Relaxed point defects in ZrYMnAl3 (P63mc)

Each is one defect in a periodic cell, named by the atoms that it adds and removes. Nearby atoms may have rearranged, and its site needn't be the most stable one. Unless it was free, the lattice is the bulk crystal's, which may come from another functional.

One Y vacancy (Al24Mn8Y7Zr8, net moment 1.2 μB), relaxed in r2SCAN:
47
Lattice="5.4598 0 8.7051 5.4598 0 -8.7051 -5.4598 9.5013 0" pbc="T T T"
Mn 5.46 0.006 -8.677
Mn 2.727 4.733 -8.666
Al 4.083 0.791 -6.536
Al 2.728 3.152 -6.5
Al 1.349 5.557 -6.53
Al 0 7.899 -6.522
Y 2.741 7.916 -4.905
Mn 2.71 4.772 -4.33
Mn 0 9.492 -4.338
Zr 2.815 1.605 -3.849
Zr 0 6.278 -3.821
Al 5.46 1.601 -2.158
Al 4.109 3.939 -2.186
Al 6.811 3.939 -2.186
Al 2.731 6.343 -2.151
Al -1.375 8.699 -2.177
Al 1.375 8.699 -2.177
Al 4.085 8.711 -2.174
Al 1.351 3.948 -2.146
Y 2.729 1.607 -0.557
Y 8.19 1.607 -0.557
Y 5.46 6.334 -0.578
Y 0 6.318 -0.538
Mn 2.733 4.733 0.039
Mn 0 9.468 0.019
Zr 5.46 3.202 0.53
Zr -2.727 7.968 0.516
Zr 2.727 7.968 0.516
Zr 0 3.173 0.77
Al 1.377 0.791 2.169
Al 4.083 0.799 2.173
Al 6.837 0.799 2.173
Al 2.732 3.152 2.205
Al -1.363 5.556 2.177
Al 1.363 5.556 2.177
Al 4.111 5.557 2.175
Al 0 7.898 2.194
Y 5.46 3.142 3.812
Y 2.719 7.916 3.8
Mn 5.46 0.012 4.371
Mn 2.75 4.772 4.375
Zr 0 6.173 4.836
Zr 2.645 1.605 4.856
Al 1.374 8.711 6.531
Al 5.46 1.602 6.563
Al 4.109 3.948 6.559
Al 2.728 6.343 6.554

One Zr vacancy (Al24Mn8Y8Zr7, net moment 2.1 μB), relaxed in r2SCAN:
47
Lattice="5.4598 0 8.7051 5.4598 0 -8.7051 -5.4598 9.5013 0" pbc="T T T"
Al 4.057 0.727 -6.519
Al 2.675 3.15 -6.518
Al 1.341 5.556 -6.54
Al 0 7.883 -6.52
Y 5.46 3.151 -5.15
Y 2.73 7.905 -4.912
Mn 5.46 0.013 -4.359
Mn 2.752 4.757 -4.389
Zr 2.732 1.554 -3.862
Zr 0 6.26 -3.831
Al 4.11 3.922 -2.256
Al 6.81 3.922 -2.256
Al 1.367 3.952 -2.295
Al 5.46 1.593 -2.202
Al 2.726 6.341 -2.193
Al -1.372 8.698 -2.188
Al 1.372 8.698 -2.188
Al 4.079 8.705 -2.196
Y 2.628 1.65 -0.554
Y 8.292 1.65 -0.554
Y 5.46 6.333 -0.595
Y 0 6.221 -0.537
Mn 2.798 4.765 -0.016
Mn 8.121 4.765 -0.016
Mn 5.46 9.432 0.001
Mn 0 9.48 -0.019
Zr 5.46 3.196 0.476
Zr -2.727 7.962 0.496
Zr 2.727 7.962 0.496
Al 4.087 0.785 2.134
Al 6.833 0.785 2.134
Al 0 7.902 2.146
Al 1.403 0.727 2.186
Al 2.785 3.15 2.188
Al -1.389 5.593 2.176
Al 1.389 5.593 2.176
Al 4.118 5.556 2.165
Y 5.46 3.143 3.741
Y 2.73 7.905 3.793
Mn 2.707 4.757 4.316
Mn 0 9.478 4.326
Zr 2.728 1.554 4.843
Zr 0 6.252 4.834
Al 5.46 1.574 6.417
Al 4.092 3.952 6.41
Al 2.734 6.341 6.512
Al 1.381 8.705 6.509

One Mn vacancy (Al24Mn7Y8Zr8, net moment 3.3 μB), relaxed in r2SCAN:
47
Lattice="5.4598 0 8.7051 5.4598 0 -8.7051 -5.4598 9.5013 0" pbc="T T T"
Mn 2.734 4.729 -8.691
Al 4.091 0.79 -6.545
Al 2.737 3.147 -6.516
Al 1.355 5.558 -6.546
Al 0 7.912 -6.523
Y 5.46 3.151 -4.923
Y 2.713 7.914 -4.93
Mn 5.46 0.015 -4.357
Mn 2.732 4.766 -4.337
Zr 2.713 1.539 -3.816
Zr 0 6.284 -3.819
Al 5.46 1.595 -2.163
Al 1.358 3.939 -2.189
Al 4.103 3.947 -2.179
Al 6.816 3.947 -2.179
Al 2.733 6.35 -2.159
Al -1.374 8.704 -2.188
Al 1.374 8.704 -2.188
Al 4.081 8.703 -2.183
Y 2.709 1.582 -0.559
Y 8.211 1.582 -0.559
Y 0 6.344 -0.565
Y 5.46 6.362 -0.563
Mn 2.726 4.729 0.014
Mn 0 9.481 0.014
Zr 0 3.25 0.52
Zr 5.46 3.216 0.515
Zr -2.666 7.92 0.545
Zr 2.666 7.92 0.545
Al 1.369 0.79 2.16
Al 4.079 0.803 2.171
Al 6.841 0.803 2.171
Al 2.723 3.147 2.189
Al -1.353 5.552 2.176
Al 1.353 5.552 2.176
Al 4.105 5.558 2.159
Al 0 7.903 2.193
Y 5.46 3.166 3.764
Y 2.747 7.914 3.775
Mn 5.46 0.014 4.376
Mn 2.728 4.766 4.369
Zr 2.747 1.539 4.889
Zr 0 6.314 4.896
Al 5.46 1.599 6.512
Al 4.101 3.939 6.516
Al 2.727 6.35 6.546
Al 1.379 8.703 6.522

One Al vacancy (Al23Mn8Y8Zr8, net moment 0.2 μB), relaxed in r2SCAN:
47
Lattice="5.4598 0 8.7051 5.4598 0 -8.7051 -5.4598 9.5013 0" pbc="T T T"
Al 4.091 0.798 -6.53
Al 2.751 3.149 -6.513
Al 1.371 5.553 -6.532
Al 0.004 7.899 -6.516
Y 5.47 3.148 -4.912
Y 2.74 7.907 -4.928
Mn 5.479 0.013 -4.336
Mn 2.738 4.753 -4.332
Zr 2.723 1.534 -3.816
Zr 0.015 6.287 -3.827
Al 5.463 1.588 -2.155
Al 1.371 3.931 -2.176
Al 4.115 3.938 -2.182
Al 6.828 3.942 -2.191
Al 2.738 6.338 -2.163
Al -1.368 8.69 -2.178
Al 1.384 8.686 -2.177
Al 4.092 8.699 -2.179
Y 0.007 6.338 -0.559
Y 5.459 6.342 -0.569
Y 2.769 1.567 -0.505
Y 8.185 1.586 -0.547
Mn 2.757 4.705 0.025
Mn 8.187 4.715 0.012
Mn -5.428 9.484 0.024
Mn -0.007 9.457 0.042
Zr 0.024 3.192 0.519
Zr 5.524 3.289 0.496
Zr -2.759 7.882 0.503
Zr 2.737 7.951 0.53
Al 1.401 0.802 2.186
Al 6.824 0.809 2.161
Al 2.767 3.118 2.209
Al -1.341 5.529 2.166
Al 1.367 5.537 2.168
Al 4.114 5.556 2.172
Al -0.009 7.894 2.186
Y 5.468 3.162 3.781
Y 2.734 7.906 3.789
Mn 5.473 0.012 4.36
Mn 2.745 4.754 4.363
Zr 2.715 1.54 4.904
Zr -0.001 6.293 4.867
Al 5.472 1.589 6.543
Al 4.114 3.938 6.52
Al 2.741 6.336 6.538
Al 1.386 8.691 6.528
